Relaxed crystal structures

CrThO4(IO3)2 (P212121), relaxed in r2SCAN+rVV10:
{"group": "P2_12_12_1", "cell": {"a": 7.332, "b": 9.35, "c": 11.874}, "sites": [["Cr", "4a", 0.1952, 0.0543, 0.1942], ["Th", "4a", 0.2149, 0.5218, 0.6744], ["I", "4a", 0.1505, 0.7601, 0.9574], ["I", "4a", 0.2292, 0.2344, 0.9177], ["O", "4a", 0.0045, 0.6742, 0.5731], ["O", "4a", 0.0095, 0.9729, 0.2412], ["O", "4a", 0.0703, 0.354, 0.5468], ["O", "4a", 0.0757, 0.6496, 0.0738], ["O", "4a", 0.1168, 0.6371, 0.8399], ["O", "4a", 0.1368, 0.9658, 0.7861], ["O", "4a", 0.1539, 0.2251, 0.1761], ["O", "4a", 0.1833, 0.3996, 0.9905], ["O", "4a", 0.2232, 0.3047, 0.7766], ["O", "4a", 0.2532, 0.9887, 0.0736]]}

ScCr2O3Cl3 (Pmmn), relaxed in r2SCAN+rVV10:
{"group": "Pmmn", "origin": 1, "cell": {"a": 3.891, "b": 9.798, "c": 7.864}, "sites": [["Sc", "2b", 0, 0.5, 0.1113], ["Cr", "4e", 0, 0.1688, 0.1109], ["O", "2a", 0, 0, 0.9602], ["O", "4e", 0, 0.3256, 0.9455], ["Cl", "2a", 0, 0, 0.3226], ["Cl", "4e", 0, 0.3255, 0.335]]}

MgCr2O2Cl4 (P21/c), relaxed in r2SCAN+rVV10:
{"group": "P2_1/c", "cell": {"a": 13.93, "b": 3.812, "c": 6.337, "beta": 92.23}, "sites": [["Mg", "2d", 0.5, 0, 0.5], ["Cr", "4e", 0.061, 0.7503, 0.1302], ["O", "4e", 0.0297, 0.2501, 0.1275], ["Cl", "4e", 0.1827, 0.7503, 0.8906], ["Cl", "4e", 0.4046, 0.0041, 0.1585]]}

ScOCl (Pmmn), relaxed in r2SCAN+rVV10:
{"group": "Pmmn", "origin": 1, "cell": {"a": 3.94, "b": 3.46, "c": 8.097}, "sites": [["Sc", "2b", 0, 0.5, 0.1162], ["O", "2a", 0, 0, 0.9616], ["Cl", "2a", 0, 0, 0.3394]]}

MgCr2O2Cl4 (P21/c), relaxed in r2SCAN+rVV10:
{"group": "P2_1/c", "cell": {"a": 40.943, "b": 3.814, "c": 6.337, "beta": 93.95}, "sites": [["Mg", "2b", 0.5, 0, 0], ["Mg", "4e", 0.36, -0.0008, 0.6179], ["Cr", "4e", 0.0208, 0.75, 0.1342], ["Cr", "4e", 0.1689, 0.25, 0.9502], ["Cr", "4e", 0.2104, 0.7503, 0.2187], ["O", "4e", 0.0101, 0.25, 0.1295], ["O", "4e", 0.1795, 0.75, 0.955], ["O", "4e", 0.1998, 0.2501, 0.214], ["Cl", "4e", 0.0622, 0.75, 0.9027], ["Cl", "4e", 0.1274, 0.25, 0.1818], ["Cl", "4e", 0.2519, 0.7504, 0.9872], ["Cl", "4e", 0.3275, 0.0033, 0.2701], ["Cl", "4e", 0.3925, -0.0008, 0.9659], ["Cl", "4e", 0.4675, 0.0001, 0.6521]]}

ScCr2O3Cl3 (P21/m), relaxed in r2SCAN+rVV10:
{"group": "P2_1/m", "cell": {"a": 39.349, "b": 3.873, "c": 7.873, "beta": 89.87}, "sites": [["Sc", "2e", 0.0222, 0.25, 0.1203], ["Sc", "2e", 0.0665, 0.75, 0.8776], ["Sc", "2e", 0.1108, 0.25, 0.12], ["Sc", "2e", 0.155, 0.75, 0.8815], ["Cr", "2e", 0.1972, 0.25, 0.1102], ["Cr", "2e", 0.2377, 0.75, 0.8926], ["Cr", "2e", 0.278, 0.25, 0.1055], ["Cr", "2e", 0.3185, 0.75, 0.8931], ["Cr", "2e", 0.3587, 0.25, 0.1062], ["Cr", "2e", 0.3992, 0.75, 0.8934], ["Cr", "2e", 0.4394, 0.25, 0.1065], ["Cr", "2e", 0.4799, 0.75, 0.8935], ["O", "2e", 0.0222, 0.75, 0.0373], ["O", "2e", 0.0664, 0.25, 0.961], ["O", "2e", 0.1106, 0.75, 0.037], ["O", "2e", 0.1558, 0.25, 0.9597], ["O", "2e", 0.1982, 0.75, 0.0531], ["O", "2e", 0.2374, 0.25, 0.9472], ["O", "2e", 0.2779, 0.75, 0.0517], ["O", "2e", 0.3185, 0.25, 0.9467], ["O", "2e", 0.3588, 0.75, 0.0527], ["O", "2e", 0.3992, 0.25, 0.947], ["O", "2e", 0.4395, 0.75, 0.0529], ["O", "2e", 0.4799, 0.25, 0.9471], ["Cl", "2e", 0.022, 0.75, 0.6514], ["Cl", "2e", 0.0667, 0.25, 0.3475], ["Cl", "2e", 0.111, 0.75, 0.6512], ["Cl", "2e", 0.1566, 0.25, 0.3344], ["Cl", "2e", 0.199, 0.75, 0.6634], ["Cl", "2e", 0.2378, 0.25, 0.322], ["Cl", "2e", 0.2785, 0.75, 0.6778], ["Cl", "2e", 0.3182, 0.25, 0.3211], ["Cl", "2e", 0.359, 0.75, 0.6779], ["Cl", "2e", 0.399, 0.25, 0.3218], ["Cl", "2e", 0.4397, 0.75, 0.678], ["Cl", "2e", 0.4797, 0.25, 0.322]]}

Sc3Cr2O3Cl9 (P-3), relaxed in r2SCAN+rVV10:
{"group": "P-3", "cell": {"a": 6.042, "c": 20.607}, "sites": [["Sc", "6g", 0.3333, 0, 0.0653], ["O", "6g", 0.6666, -0.0001, 0.0392], ["Cl", "2c", 0, 0, 0.1474], ["Cl", "2d", "1/3", "2/3", 0.1478], ["Cl", "2d", "1/3", "2/3", 0.8526], ["Cr", "2c", 0, 0, 0.3615], ["Cr", "2d", "1/3", "2/3", 0.6386], ["Cl", "6g", 0.6902, 0.6669, 0.2972], ["Cl", "6g", 0.977, 0.6662, 0.4256]]}

ZnCr2O2Cl4 (Cm), relaxed in r2SCAN+rVV10:
{"group": "Cm", "cell": {"a": 28.662, "b": 3.828, "c": 6.333, "beta": 96.34}, "sites": [["Zn", "2a", 0.2109, 0, 0.4518], ["Zn", "2a", 0.2782, 0, 0.9854], ["Cr", "2a", 0.0243, 0, 0.2399], ["Cr", "2a", 0.0242, 0, 0.7405], ["Cr", "2a", 0.4648, 0, 0.9603], ["Cr", "2a", 0.4649, 0, 0.4607], ["O", "2a", 0.5091, 0, 0.2324], ["O", "2a", 0.5091, 0, 0.7329], ["O", "2a", 0.9799, 0, 0.9682], ["O", "2a", 0.98, 0, 0.468], ["Cl", "2a", 0.0837, 0, 0.0193], ["Cl", "2a", 0.0837, 0, 0.5205], ["Cl", "2a", 0.4054, 0, 0.1814], ["Cl", "2a", 0.4054, 0, 0.6801], ["Cl", "2a", 0.6763, 0, 0.3075], ["Cl", "2a", 0.2044, 0, 0.8073], ["Cl", "2a", 0.2847, 0, 0.3474], ["Cl", "2a", 0.8128, 0, 0.8757]]}

ZnCr2O2Cl4 (Cm), relaxed in r2SCAN:
{"group": "Cm", "cell": {"a": 30.273, "b": 3.839, "c": 6.365, "beta": 96.04}, "sites": [["Zn", "2a", 0.2115, 0, 0.4518], ["Zn", "2a", 0.2797, 0, 0.9859], ["Cr", "2a", 0.0237, 0, 0.2556], ["Cr", "2a", 0.0237, 0, 0.7559], ["Cr", "2a", 0.4674, 0, 0.9775], ["Cr", "2a", 0.4675, 0, 0.4777], ["O", "2a", 0.5092, 0, 0.2484], ["O", "2a", 0.5092, 0, 0.7486], ["O", "2a", 0.9819, 0, 0.9849], ["O", "2a", 0.9819, 0, 0.4848], ["Cl", "2a", 0.0799, 0, 0.0336], ["Cl", "2a", 0.08, 0, 0.5342], ["Cl", "2a", 0.4112, 0, 0.1998], ["Cl", "2a", 0.4112, 0, 0.6992], ["Cl", "2a", 0.6766, 0, 0.3225], ["Cl", "2a", 0.21, 0, 0.8105], ["Cl", "2a", 0.2812, 0, 0.3461], ["Cl", "2a", 0.8145, 0, 0.8915]]}

ZnCr2O2Cl4 (C2/m), relaxed in r2SCAN+rVV10:
{"group": "C2/m", "cell": {"a": 56.758, "b": 3.826, "c": 6.333, "beta": 93.12}, "sites": [["Zn", "4i", 0.0381, 0, 0.6575], ["Zn", "4i", 0.073, 0, 0.1742], ["Cr", "4i", 0.1667, 0, 0.3347], ["Cr", "4i", 0.1668, 0, 0.8343], ["Cr", "4i", 0.6966, 0, 0.0991], ["Cr", "4i", 0.6966, 0, 0.599], ["O", "4i", 0.6744, 0, 0.3383], ["O", "4i", 0.6744, 0, 0.8382], ["O", "4i", 0.189, 0, 0.0955], ["O", "4i", 0.189, 0, 0.5952], ["Cl", "4i", 0.5199, 0, 0.7669], ["Cl", "4i", 0.0359, 0, 0.2962], ["Cl", "4i", 0.0752, 0, 0.8155], ["Cl", "4i", 0.5906, 0, 0.3065], ["Cl", "4i", 0.1369, 0, 0.0692], ["Cl", "4i", 0.1369, 0, 0.5707], ["Cl", "4i", 0.7265, 0, 0.3636], ["Cl", "4i", 0.7265, 0, 0.8636]]}

ZnCr2O2Cl4 (P21/c), relaxed in r2SCAN+rVV10:
{"group": "P2_1/c", "cell": {"a": 13.835, "b": 3.803, "c": 6.279, "beta": 92.68}, "sites": [["Zn", "2d", 0.5, 0, 0.5], ["Cr", "4e", 0.0618, 0.7503, 0.1314], ["O", "4e", 0.0302, 0.2501, 0.1281], ["Cl", "4e", 0.1849, 0.75, 0.8941], ["Cl", "4e", 0.4062, 0.0112, 0.1648]]}
